Relaxed surfaces of MnAl3Ni2 (P-3m1)

Miller indices refer to the conventional cell with roughly a = 4.1 Å, c = 5.1 Å. A slab's termination, or an adsorbate's site, needn't be the most stable one. Unless it was free, the lattice is the bulk crystal's, which may come from another functional.

A (01-12) slab (30 Al, 10 Mn and 20 Ni atoms), relaxed in r2SCAN:
60
Lattice="4.1302 0 0 0 17.6021 0 0 0 22.9707" pbc="T T F"
Mn 2.065 2.886 7.123
Al 0 4.484 7.123
Mn 2.065 11.687 7.123
Al 0 13.285 7.123
Al 0 7.325 7.263
Al 0 16.126 7.263
Al 0 1.252 7.384
Al 0 10.053 7.384
Ni 2.065 8.75 7.461
Ni 2.065 17.552 7.461
Ni 2.065 5.786 7.563
Ni 2.065 14.587 7.563
Ni 0 2.932 9.306
Ni 0 11.733 9.306
Al 2.065 1.434 9.378
Mn 0 5.779 9.38
Al 2.065 7.341 9.351
Al 2.065 10.235 9.378
Mn 0 14.58 9.38
Al 2.065 16.142 9.351
Al 2.065 4.218 9.464
Al 2.065 13.019 9.464
Ni 0 8.679 9.565
Ni 0 17.48 9.565
Al 0 1.506 11.372
Ni 2.065 5.818 11.367
Al 0 10.307 11.372
Ni 2.065 14.619 11.367
Al 0 4.322 11.485
Mn 2.065 8.722 11.485
Al 0 13.123 11.485
Mn 2.065 17.523 11.485
Ni 2.065 2.826 11.603
Al 0 7.137 11.599
Ni 2.065 11.627 11.603
Al 0 15.938 11.599
Ni 0 8.766 13.406
Ni 0 17.567 13.406
Al 2.065 4.426 13.507
Al 2.065 13.227 13.507
Al 2.065 1.303 13.62
Mn 0 2.865 13.59
Al 2.065 7.209 13.593
Al 2.065 10.104 13.62
Mn 0 11.666 13.59
Al 2.065 16.01 13.593
Ni 0 5.711 13.665
Ni 0 14.512 13.665
Ni 2.065 2.858 15.407
Ni 2.065 11.659 15.407
Ni 2.065 8.694 15.51
Ni 2.065 17.495 15.51
Al 0 7.391 15.586
Al 0 16.192 15.586
Al 0 1.318 15.707
Al 0 10.119 15.707
Al 0 4.16 15.847
Mn 2.065 5.757 15.847
Al 0 12.961 15.847
Mn 2.065 14.558 15.847

A (11-20) slab (30 Al, 10 Mn and 20 Ni atoms), relaxed in r2SCAN:
60
Lattice="7.1537 0 0 0 10.2533 0 0 0 22.5404" pbc="T T F"
Mn 0 0 7.018
Al 2.441 1.05 7.008
Al 4.713 4.077 7.008
Mn 0 5.127 7.018
Al 2.441 6.176 7.008
Al 4.713 9.203 7.008
Al 0 2.563 7.137
Al 0 7.69 7.137
Ni 4.831 1.556 7.277
Ni 2.323 3.571 7.277
Ni 4.831 6.682 7.277
Ni 2.323 8.698 7.277
Mn 3.577 0 9.155
Al 6.015 0.996 9.207
Ni 1.248 1.557 9.23
Al 3.577 2.563 9.192
Ni 5.906 3.57 9.23
Al 1.139 4.13 9.207
Mn 3.577 5.127 9.155
Al 6.015 6.123 9.207
Ni 1.248 6.683 9.23
Al 3.577 7.69 9.192
Ni 5.906 8.696 9.23
Al 1.139 9.257 9.207
Mn 0 0 11.27
Al 2.409 1.013 11.27
Ni 4.793 1.527 11.27
Al 0 2.563 11.27
Ni 2.361 3.6 11.27
Al 4.744 4.114 11.27
Mn 0 5.127 11.27
Al 2.409 6.14 11.27
Ni 4.793 6.653 11.27
Al 0 7.69 11.27
Ni 2.361 8.727 11.27
Al 4.744 9.24 11.27
Al 6.015 0.996 13.334
Ni 1.248 1.557 13.31
Al 3.577 2.563 13.348
Ni 5.906 3.57 13.31
Al 1.139 4.13 13.334
Al 6.015 6.123 13.334
Ni 1.248 6.683 13.31
Al 3.577 7.69 13.348
Ni 5.906 8.696 13.31
Al 1.139 9.257 13.334
Mn 3.577 0 13.386
Mn 3.577 5.127 13.386
Ni 4.831 1.556 15.264
Ni 2.323 3.571 15.264
Ni 4.831 6.682 15.264
Ni 2.323 8.698 15.264
Al 0 2.563 15.403
Al 0 7.69 15.403
Mn 0 0 15.523
Al 2.441 1.05 15.532
Al 4.713 4.077 15.532
Mn 0 5.127 15.523
Al 2.441 6.176 15.532
Al 4.713 9.203 15.532

A (0001) slab (24 Al, 8 Mn and 16 Ni atoms, net moment 1.5 μB), relaxed in r2SCAN:
48
Lattice="4.1302 0 0 0 7.1537 0 0 0 34.7866" pbc="T T F"
Mn 0 6.958 7.145
Al 2.065 5.56 8.102
Al 0 2.248 8.244
Ni 2.065 0.848 8.456
Ni 0 4.589 9.004
Al 2.065 3.335 9.604
Al 0 7 9.712
Ni 2.065 5.764 10.611
Ni 0 2.36 10.831
Al 2.065 1.039 11.027
Al 0 4.718 11.417
Mn 2.065 3.354 12.241
Mn 0 0.063 12.266
Al 2.065 5.851 13.194
Al 0 2.362 13.418
Ni 2.065 1.092 13.64
Ni 0 4.741 13.922
Al 2.065 3.549 14.848
Al 0 7.116 14.803
Ni 2.065 5.921 15.798
Ni 0 2.422 15.979
Al 2.065 1.161 16.233
Al 0 4.794 16.46
Mn 0 0.103 17.372
Mn 2.065 3.474 17.415
Al 2.065 5.937 18.327
Al 0 2.416 18.554
Ni 2.065 1.155 18.808
Ni 0 4.81 18.989
Al 0 0.027 19.938
Al 2.065 3.615 19.983
Ni 2.065 5.99 20.864
Ni 0 2.485 21.146
Al 2.065 1.215 21.369
Al 0 4.88 21.593
Mn 0 0.223 22.546
Mn 2.065 3.514 22.52
Al 2.065 6.012 23.37
Al 0 2.538 23.759
Ni 2.065 1.217 23.955
Ni 0 4.967 24.175
Al 2.065 3.731 25.074
Al 0 0.242 25.183
Ni 2.065 6.141 25.783
Ni 0 2.729 26.331
Al 2.065 1.329 26.543
Al 0 5.171 26.684
Mn 2.065 3.773 27.642

A (11-21) slab (36 Al, 12 Mn and 24 Ni atoms), relaxed in r2SCAN:
72
Lattice="7.1537 0 0 0 11.0539 0 0 0 25.7732" pbc="T T F"
Mn 5.205 10.566 6.956
Al 2.499 1.039 7.587
Al 6.023 6.631 7.596
Ni 4.743 1.676 8.077
Al 0.023 2.252 8.09
Ni 1.113 7.3 8.117
Al 3.578 7.916 8.155
Al 4.773 4.037 8.464
Al 1.117 9.63 8.484
Ni 2.406 3.196 8.621
Ni 5.937 8.802 8.589
Mn 0.144 4.78 8.841
Mn 3.611 10.298 9.102
Al 2.49 5.702 9.206
Al 6.028 0.197 9.447
Ni 1.275 0.694 9.74
Ni 4.813 6.236 9.691
Al 7.152 7.103 10.144
Al 3.587 1.595 10.15
Ni 5.917 2.609 10.335
Ni 2.33 8.139 10.385
Al 1.149 3.073 10.592
Al 4.76 8.568 10.661
Mn 3.591 4.049 10.874
Mn 0.045 9.533 10.949
Al 6.035 4.904 11.284
Al 2.431 10.452 11.398
Ni 1.271 5.408 11.526
Ni 4.827 10.919 11.626
Al 0 0.85 11.93
Al 3.566 6.385 11.919
Ni 2.369 1.82 12.324
Ni 5.922 7.264 12.39
Al 4.759 2.328 12.493
Al 1.167 7.789 12.535
Mn 0.017 3.219 12.869
Mn 3.569 8.726 12.913
Al 2.419 4.157 13.247
Al 5.981 9.617 13.29
Ni 4.817 4.682 13.392
Ni 1.217 10.125 13.458
Al 3.585 0.041 13.853
Al 0.019 5.56 13.864
Ni 5.913 1.026 14.157
Ni 2.314 6.537 14.257
Al 1.155 1.493 14.385
Al 4.704 7.041 14.498
Mn 3.541 2.412 14.833
Mn 7.148 7.897 14.908
Al 5.98 3.377 15.122
Al 2.436 8.873 15.19
Ni 1.255 3.806 15.397
Ni 4.822 9.336 15.448
Al 3.588 4.842 15.638
Al 7.153 10.35 15.632
Ni 2.31 0.197 16.042
Ni 5.927 5.709 16.092
Al 4.712 0.695 16.335
Al 1.096 6.244 16.576
Mn 7.129 1.648 16.681
Mn 3.441 7.165 16.942
Ni 4.803 3.144 17.193
Ni 1.18 8.75 17.162
Al 2.469 2.316 17.299
Al 5.967 7.908 17.319
Al 0.007 4.029 17.627
Ni 2.472 4.646 17.666
Al 3.563 9.693 17.692
Ni 5.997 10.269 17.706
Al 4.717 5.314 18.186
Al 1.086 10.907 18.195
Mn 5.536 1.38 18.826
